Relaxed crystal structures

CsAsS2 (C2/m), relaxed in r2SCAN+rVV10:
{"group": "I2/m", "cell": {"a": 7.617, "b": 10.889, "c": 6.972, "beta": 78.93}, "sites": [["Cs", "4h", 0, 0.214, 0.5], ["As", "4i", 0.2155, 0, -0.0249], ["S", "4g", 0, 0.1585, 0], ["S", "4i", 0.3068, 0, 0.2476]]}

CsAs2S3 (Imm2), relaxed in r2SCAN+rVV10:
{"group": "Imm2", "cell": {"a": 7.284, "b": 17.619, "c": 5.916}, "sites": [["Cs", "4d", 0, 0.1962, 0], ["As", "4c", 0.3199, 0, 0.3541], ["As", "4d", 0, 0.405, 0.3421], ["S", "4d", 0, 0.2941, 0.489], ["S", "8e", 0.2319, 0.3985, 0.0686]]}

Cs7InAs8S16 (P1), relaxed in r2SCAN+rVV10:
{"group": "P1", "cell": {"a": 6.919, "b": 14.452, "c": 10.727, "alpha": 89.6, "beta": 116.82, "gamma": 89.71}, "sites": [["In", "1a", 0.3236, 0.59, 1.0158], ["Cs", "1a", 0.7097, 0.1096, 0.4358], ["Cs", "1a", 0.7145, 0.3842, 0.9329], ["Cs", "1a", 0.2933, 0.8865, 0.5738], ["Cs", "1a", 0.1916, 0.204, 0.042], ["Cs", "1a", 0.7753, 0.7049, 0.4392], ["Cs", "1a", 0.8464, 0.7857, 0.9701], ["Cs", "1a", 0.1821, 0.2936, 0.5466], ["As", "1a", 0.0149, 0.5088, 0.3237], ["As", "1a", 0.9652, 0.0141, 0.1748], ["As", "1a", 0.9416, 0.4934, 0.6653], ["As", "1a", 0.0502, 0.9844, 0.8315], ["As", "1a", 0.4053, 0.5579, 0.6538], ["As", "1a", 0.5829, 0.0635, 0.8437], ["As", "1a", 0.5543, 0.4423, 0.3358], ["As", "1a", 0.4311, 0.9424, 0.1587], ["S", "1a", 0.1659, 0.0917, 0.3586], ["S", "1a", 0.8065, 0.5841, 0.1342], ["S", "1a", 0.8408, 0.908, 0.6489], ["S", "1a", 0.1668, 0.422, 0.8581], ["S", "1a", 0.2167, 0.095, 0.7494], ["S", "1a", 0.7632, 0.5976, 0.7447], ["S", "1a", 0.7932, 0.9052, 0.2544], ["S", "1a", 0.201, 0.3993, 0.2551], ["S", "1a", 0.2787, 0.6203, 0.432], ["S", "1a", 0.6923, 0.1236, 0.0649], ["S", "1a", 0.6859, 0.3821, 0.5663], ["S", "1a", 0.327, 0.8787, 0.9398], ["S", "1a", 0.3204, 0.6657, 0.7648], ["S", "1a", 0.6716, 0.1738, 0.742], ["S", "1a", 0.6559, 0.3333, 0.2401], ["S", "1a", 0.3282, 0.8403, 0.2635]]}

Cs7BaSiAs7S16 (P1), relaxed in r2SCAN+rVV10:
{"group": "P1", "cell": {"a": 6.897, "b": 14.315, "c": 10.643, "alpha": 89.99, "beta": 114.56, "gamma": 90.92}, "sites": [["Ba", "1a", 0.7371, 0.4032, 0.9503], ["Cs", "1a", 0.2852, 0.6132, 0.0666], ["Cs", "1a", 0.7131, 0.1221, 0.4381], ["Cs", "1a", 0.2874, 0.8889, 0.5653], ["Cs", "1a", 0.1963, 0.2057, 0.0562], ["Cs", "1a", 0.7808, 0.7031, 0.4589], ["Cs", "1a", 0.8074, 0.7918, 0.9464], ["Cs", "1a", 0.2096, 0.2969, 0.5132], ["Si", "1a", 0.0231, 0.5086, 0.291], ["As", "1a", 0.7029, 0.4548, 0.3262], ["As", "1a", 0.9464, 0.0072, 0.1649], ["As", "1a", 0.9686, 0.4848, 0.6728], ["As", "1a", 0.0528, 0.9939, 0.8308], ["As", "1a", 0.3803, 0.5541, 0.648], ["As", "1a", 0.5843, 0.0774, 0.8391], ["As", "1a", 0.4158, 0.9383, 0.1579], ["S", "1a", 0.1552, 0.083, 0.3484], ["S", "1a", 0.8093, 0.5909, 0.1301], ["S", "1a", 0.8415, 0.9192, 0.6471], ["S", "1a", 0.1555, 0.4076, 0.8592], ["S", "1a", 0.2246, 0.1067, 0.7508], ["S", "1a", 0.7555, 0.5789, 0.7445], ["S", "1a", 0.7689, 0.8993, 0.2465], ["S", "1a", 0.1737, 0.4111, 0.2206], ["S", "1a", 0.2499, 0.6141, 0.4276], ["S", "1a", 0.688, 0.1187, 0.0682], ["S", "1a", 0.7377, 0.3771, 0.5314], ["S", "1a", 0.3135, 0.8849, 0.9306], ["S", "1a", 0.3257, 0.6722, 0.7544], ["S", "1a", 0.6836, 0.2025, 0.7626], ["S", "1a", 0.6682, 0.3264, 0.2061], ["S", "1a", 0.3067, 0.8259, 0.2495]]}

Cs7SiAs7S15 (P1), relaxed in r2SCAN+rVV10:
{"group": "P1", "cell": {"a": 6.878, "b": 14.354, "c": 10.921, "alpha": 97.93, "beta": 115.95, "gamma": 95.4}, "sites": [["Cs", "1a", 0.69, 0.365, 0.94], ["Cs", "1a", 0.3714, 0.6203, 0.1067], ["Cs", "1a", 0.9817, 0.1478, 0.6363], ["Cs", "1a", 0.4527, 0.9082, 0.6874], ["Cs", "1a", 0.461, 0.2378, 0.2599], ["Cs", "1a", 0.9036, 0.7324, 0.5588], ["Cs", "1a", 0.9206, 0.8018, 1.044], ["Si", "1a", 0.4634, 0.5756, 0.6644], ["As", "1a", 0.3005, 0.4008, 0.5723], ["As", "1a", 0.9362, 0.4674, 0.6826], ["As", "1a", 0.0295, 0.5514, 0.3658], ["As", "1a", 1.1648, 0.0242, 0.3295], ["As", "1a", 0.2526, 1.0103, 0.9914], ["As", "1a", 0.8135, 0.0761, 1.0259], ["As", "1a", 0.5995, 0.9499, 0.2949], ["S", "1a", 0.3638, 0.6537, 0.7915], ["S", "1a", 0.8107, 0.5835, 0.7866], ["S", "1a", 0.3932, 0.6308, 0.4778], ["S", "1a", 0.6134, 0.351, 0.5987], ["S", "1a", 0.1099, 0.4015, 0.3387], ["S", "1a", 0.134, 0.404, 0.8531], ["S", "1a", 0.903, 0.5845, 0.1625], ["S", "1a", 0.4016, 0.1041, 0.5302], ["S", "1a", 1.0131, 0.9347, 0.7863], ["S", "1a", 0.4727, 0.1191, 0.9414], ["S", "1a", 0.9434, 0.9101, 0.3724], ["S", "1a", 0.9388, 0.1364, 0.2608], ["S", "1a", 0.4644, 0.892, 1.0567], ["S", "1a", 0.9697, 0.182, 0.9592], ["S", "1a", 0.4507, 0.8356, 0.354]]}

Cs7GeAs7S15 (P1), relaxed in r2SCAN+rVV10:
{"group": "P1", "cell": {"a": 6.873, "b": 14.381, "c": 10.947, "alpha": 98.07, "beta": 115.91, "gamma": 96.08}, "sites": [["Cs", "1a", 0.69, 0.365, 0.94], ["Cs", "1a", 0.3555, 0.6166, 0.1116], ["Cs", "1a", 0.9855, 0.1455, 0.6411], ["Cs", "1a", 0.4507, 0.9076, 0.6903], ["Cs", "1a", 0.4746, 0.2357, 0.2661], ["Cs", "1a", 0.8935, 0.73, 0.557], ["Cs", "1a", 0.9184, 0.8033, 0.0463], ["Ge", "1a", 0.4434, 0.5762, 0.6672], ["As", "1a", 0.2796, 0.3972, 0.5557], ["As", "1a", 0.9241, 0.4724, 0.6799], ["As", "1a", 0.0157, 0.549, 0.3602], ["As", "1a", 0.169, 0.0252, 0.3341], ["As", "1a", 0.2558, 0.0105, 0.9941], ["As", "1a", 0.8215, 0.0784, 0.0305], ["As", "1a", 0.6008, 0.9518, 0.2975], ["S", "1a", 0.3563, 0.6618, 0.8054], ["S", "1a", 0.8096, 0.5865, 0.7907], ["S", "1a", 0.3642, 0.6441, 0.4792], ["S", "1a", 0.6007, 0.3529, 0.6], ["S", "1a", 0.13, 0.408, 0.3258], ["S", "1a", 0.1274, 0.4049, 0.8416], ["S", "1a", 0.8823, 0.5869, 0.161], ["S", "1a", 0.4067, 0.1047, 0.5361], ["S", "1a", 0.0135, 0.9343, 0.7889], ["S", "1a", 0.4798, 0.1198, 0.9461], ["S", "1a", 0.9425, 0.9114, 0.3751], ["S", "1a", 0.9482, 0.1381, 0.2661], ["S", "1a", 0.4653, 0.8933, 0.0596], ["S", "1a", 0.9795, 0.1856, 0.9659], ["S", "1a", 0.4482, 0.8379, 0.3558]]}

Cs7SiAs7SeS14 (P1), relaxed in r2SCAN+rVV10:
{"group": "P1", "cell": {"a": 6.879, "b": 14.411, "c": 10.918, "alpha": 97.84, "beta": 115.8, "gamma": 95.59}, "sites": [["Cs", "1a", 0.69, 0.365, 0.94], ["Cs", "1a", 0.3753, 0.624, 0.1017], ["Cs", "1a", 0.9811, 0.1492, 0.6367], ["Cs", "1a", 0.4508, 0.9092, 0.6865], ["Cs", "1a", 0.4625, 0.2376, 0.2601], ["Cs", "1a", 0.8997, 0.7351, 0.5607], ["Cs", "1a", 0.9186, 0.8018, 0.0413], ["Si", "1a", 0.4651, 0.5721, 0.6599], ["As", "1a", 0.3081, 0.3979, 0.5832], ["As", "1a", 0.9407, 0.466, 0.6843], ["As", "1a", 0.0284, 0.5561, 0.364], ["As", "1a", 0.1629, 0.0227, 0.3276], ["As", "1a", 0.2533, 0.0112, 0.9916], ["As", "1a", 0.8132, 0.0759, 0.0244], ["As", "1a", 0.5982, 0.9487, 0.2945], ["S", "1a", 0.3627, 0.6542, 0.7815], ["S", "1a", 0.8118, 0.5823, 0.7843], ["S", "1a", 0.4005, 0.6192, 0.4685], ["S", "1a", 0.6177, 0.3496, 0.5983], ["Se", "1a", 0.075, 0.3904, 0.3371], ["S", "1a", 0.1366, 0.4057, 0.8584], ["S", "1a", 0.9066, 0.5853, 0.1587], ["S", "1a", 0.3987, 0.1029, 0.5279], ["S", "1a", 0.0124, 0.9366, 0.7866], ["S", "1a", 0.4734, 0.1191, 0.9408], ["S", "1a", 0.9407, 0.9082, 0.3698], ["S", "1a", 0.9361, 0.1335, 0.2595], ["S", "1a", 0.4628, 0.8926, 0.0556], ["S", "1a", 0.971, 0.1829, 0.9602], ["S", "1a", 0.447, 0.8344, 0.3522]]}

Cs6RbSiAs7S15 (P1), relaxed in r2SCAN+rVV10:
{"group": "P1", "cell": {"a": 6.877, "b": 14.166, "c": 10.957, "alpha": 97.76, "beta": 116.27, "gamma": 94.6}, "sites": [["Cs", "1a", 0.69, 0.365, 0.94], ["Cs", "1a", 0.3928, 0.6257, 0.1046], ["Cs", "1a", 0.9772, 0.1478, 0.6364], ["Cs", "1a", 0.4524, 0.906, 0.6893], ["Cs", "1a", 0.4466, 0.2422, 0.2579], ["Rb", "1a", 0.8999, 0.7358, 0.5695], ["Cs", "1a", 0.9279, 0.8028, 0.0479], ["Si", "1a", 0.4694, 0.5779, 0.6654], ["As", "1a", 0.308, 0.4031, 0.5847], ["As", "1a", 0.9426, 0.4685, 0.6888], ["As", "1a", 0.0426, 0.5645, 0.3695], ["As", "1a", 0.1667, 0.023, 0.3327], ["As", "1a", 0.2491, 0.0083, 0.9924], ["As", "1a", 0.8065, 0.0729, 0.0264], ["As", "1a", 0.6048, 0.9481, 0.2992], ["S", "1a", 0.3575, 0.6614, 0.7811], ["S", "1a", 0.8159, 0.5866, 0.7916], ["S", "1a", 0.4153, 0.6241, 0.4751], ["S", "1a", 0.6192, 0.3527, 0.5984], ["S", "1a", 0.0877, 0.4047, 0.356], ["S", "1a", 0.1397, 0.4045, 0.8614], ["S", "1a", 0.9255, 0.5831, 0.1593], ["S", "1a", 0.399, 0.1053, 0.5314], ["S", "1a", 0.0142, 0.9311, 0.7878], ["S", "1a", 0.4663, 0.1188, 0.943], ["S", "1a", 0.9491, 0.9063, 0.3766], ["S", "1a", 0.9323, 0.1349, 0.2598], ["S", "1a", 0.4692, 0.8895, 0.0619], ["S", "1a", 0.9607, 0.1776, 0.9564], ["S", "1a", 0.4624, 0.8328, 0.3608]]}

Cs6RbSiAs7S15 (P1), relaxed in r2SCAN:
{"group": "P1", "cell": {"a": 7.005, "b": 14.508, "c": 11.209, "alpha": 98.68, "beta": 116.65, "gamma": 93.31}, "sites": [["Cs", "1a", 0.69, 0.365, 0.94], ["Cs", "1a", 0.3988, 0.6211, 0.099], ["Cs", "1a", 0.9625, 0.1394, 0.6508], ["Cs", "1a", 0.4515, 0.9054, 0.6903], ["Cs", "1a", 0.4176, 0.2305, 0.2648], ["Rb", "1a", 0.9026, 0.7328, 0.5753], ["Cs", "1a", 0.9299, 0.7991, 0.0575], ["Si", "1a", 0.4764, 0.5791, 0.6673], ["As", "1a", 0.3162, 0.4099, 0.5893], ["As", "1a", 0.9369, 0.4638, 0.6907], ["As", "1a", 0.0584, 0.5672, 0.3722], ["As", "1a", 0.1488, 0.0206, 0.3389], ["As", "1a", 0.2443, -0.0002, 0.9989], ["As", "1a", 0.7913, 0.0671, 0.0344], ["As", "1a", 0.5963, 0.9418, 0.3036], ["S", "1a", 0.3636, 0.6617, 0.7799], ["S", "1a", 0.8163, 0.583, 0.7928], ["S", "1a", 0.4257, 0.6225, 0.4809], ["S", "1a", 0.6178, 0.3538, 0.6021], ["S", "1a", 0.101, 0.4103, 0.3652], ["S", "1a", 0.1334, 0.4016, 0.8599], ["S", "1a", 0.9455, 0.5795, 0.164], ["S", "1a", 0.3761, 0.1016, 0.5346], ["S", "1a", 0.0164, 0.9245, 0.7969], ["S", "1a", 0.452, 0.1095, 0.9529], ["S", "1a", 0.9432, 0.9069, 0.3828], ["S", "1a", 0.9125, 0.1283, 0.2641], ["S", "1a", 0.4672, 0.8856, 0.0699], ["S", "1a", 0.9354, 0.1694, 0.9661], ["S", "1a", 0.468, 0.8266, 0.3613]]}

Cs6RbSiAs7S15 (P1), relaxed in r2SCAN+rVV10:
{"group": "P1", "cell": {"a": 6.891, "b": 14.357, "c": 10.898, "alpha": 102, "beta": 116.7, "gamma": 94.11}, "sites": [["Cs", "1a", 0.69, 0.365, 0.94], ["Cs", "1a", 0.425, 0.6589, 0.1473], ["Cs", "1a", 0.9913, 0.1661, 0.7217], ["Cs", "1a", 0.4987, 0.9386, 0.7785], ["Rb", "1a", 0.4895, 0.3602, 0.269], ["Cs", "1a", 0.9456, 0.7647, 0.6265], ["Cs", "1a", 0.9666, 0.8301, 0.117], ["Si", "1a", 0.5158, 0.593, 0.7017], ["As", "1a", 0.3415, 0.4194, 0.6138], ["As", "1a", 0.9827, 0.4792, 0.7257], ["As", "1a", 0.0795, 0.5797, 0.4089], ["As", "1a", 0.2232, 0.0657, 0.4374], ["As", "1a", 0.2988, 0.0465, 0.0908], ["As", "1a", 0.8628, 0.1103, 0.1355], ["As", "1a", 0.6506, 0.9774, 0.3835], ["S", "1a", 0.416, 0.6823, 0.8263], ["S", "1a", 0.863, 0.6022, 0.8321], ["S", "1a", 0.458, 0.6294, 0.5066], ["S", "1a", 0.6396, 0.3667, 0.6017], ["S", "1a", 0.0992, 0.4172, 0.3859], ["S", "1a", 0.1693, 0.4225, 0.9047], ["S", "1a", 0.9438, 0.5899, 0.1935], ["S", "1a", 0.4409, 0.1389, 0.6572], ["S", "1a", 0.0559, 0.966, 0.8759], ["S", "1a", 0.5239, 0.1555, 0.0508], ["S", "1a", 0.9937, 0.9373, 0.4504], ["S", "1a", 0.9888, 0.1739, 0.376], ["S", "1a", 0.5066, 0.923, 0.138], ["S", "1a", 0.023, 0.2108, 0.0697], ["S", "1a", 0.4956, 0.8613, 0.4293]]}

Cs6RbSiAs7S15 (P-1), relaxed in r2SCAN+rVV10:
{"group": "P-1", "cell": {"a": 6.885, "b": 28.862, "c": 11.019, "alpha": 99.57, "beta": 116.9, "gamma": 97.77}, "sites": [["Cs", "2i", 0.9191, 0.1646, 0.7407], ["Cs", "2i", 0.5987, 0.2994, 0.9093], ["Cs", "2i", 0.28, 0.0599, 0.4811], ["Cs", "2i", 0.7164, 0.4415, 0.518], ["Cs", "2i", 0.7972, 0.1088, 0.1114], ["Rb", "2i", 0.1308, 0.3554, 0.3793], ["Cs", "2i", 0.1779, 0.3927, 0.8662], ["Si", "2i", 0.667, 0.2853, 0.4702], ["As", "2i", 0.466, 0.1978, 0.3635], ["As", "2i", 0.1011, 0.2258, 0.4699], ["As", "2i", 0.2288, 0.2712, 0.1563], ["As", "2i", 0.4647, 0.0063, 0.1784], ["As", "2i", 0.5356, 0.4963, 0.8282], ["As", "2i", 0.1244, 0.033, 0.8728], ["As", "2i", 0.8882, 0.4678, 0.1316], ["S", "2i", 0.5839, 0.3259, 0.603], ["S", "2i", 0.0189, 0.2881, 0.5895], ["S", "2i", 0.6072, 0.3137, 0.2899], ["S", "2i", 0.7657, 0.169, 0.3992], ["S", "2i", 0.3033, 0.1972, 0.1283], ["S", "2i", 0.3172, 0.1953, 0.6311], ["S", "2i", 0.1196, 0.2835, 0.9514], ["S", "2i", 0.7146, 0.0441, 0.3897], ["S", "2i", 0.2835, 0.4566, 0.6167], ["S", "2i", 0.7765, 0.0496, 0.7864], ["S", "2i", 0.2257, 0.4468, 0.2048], ["S", "2i", 0.262, 0.0643, 0.114], ["S", "2i", 0.7387, 0.4386, 0.8894], ["S", "2i", 0.2813, 0.0885, 0.8134], ["S", "2i", 0.7284, 0.4103, 0.1831]]}

Cs6RbSiAs7S15 (P1), relaxed in r2SCAN+rVV10:
{"group": "P1", "cell": {"a": 6.904, "b": 10, "c": 14.512, "alpha": 75.98, "beta": 84.22, "gamma": 77.04}, "sites": [["Cs", "1a", 0, 0, 0], ["Cs", "1a", 0.0172, 0.8921, 0.4022], ["Cs", "1a", 0.4346, 0.046, 0.2161], ["Cs", "1a", 0.5305, 0.4192, 0.3251], ["Cs", "1a", 0.8313, 0.6392, 0.8748], ["Cs", "1a", 0.8977, 0.4363, 0.5294], ["Rb", "1a", 0.4232, 0.277, 0.7767], ["Si", "1a", 0.5144, 0.0034, 0.5729], ["As", "1a", 0.0132, 0.0125, 0.6722], ["As", "1a", 0.2757, 0.8718, 0.7868], ["As", "1a", 0.3058, 0.7099, 0.5968], ["As", "1a", 0.4438, 0.3856, 0.0541], ["As", "1a", 0.49, 0.6946, 0.0991], ["As", "1a", 0.9196, 0.3558, 0.1208], ["As", "1a", 0.9591, 0.6595, 0.1812], ["S", "1a", 0.0694, 0.418, 0.2366], ["S", "1a", 0.1848, 0.3109, 0.0092], ["S", "1a", 0.2102, 0.0945, 0.541], ["S", "1a", 0.2275, 0.7431, 0.2115], ["S", "1a", 0.3245, 0.6241, 0.9954], ["S", "1a", 0.3559, 0.6509, 0.7561], ["S", "1a", 0.3722, 0.5076, 0.5599], ["S", "1a", 0.5318, 0.897, 0.0162], ["S", "1a", 0.5426, 0.9624, 0.7259], ["S", "1a", 0.5876, 0.8005, 0.5351], ["S", "1a", 0.666, 0.3244, 0.9477], ["S", "1a", 0.694, 0.1341, 0.5002], ["S", "1a", 0.7609, 0.7115, 0.2991], ["S", "1a", 0.8927, 0.1483, 0.2019], ["S", "1a", 0.9576, 0.1788, 0.7509]]}
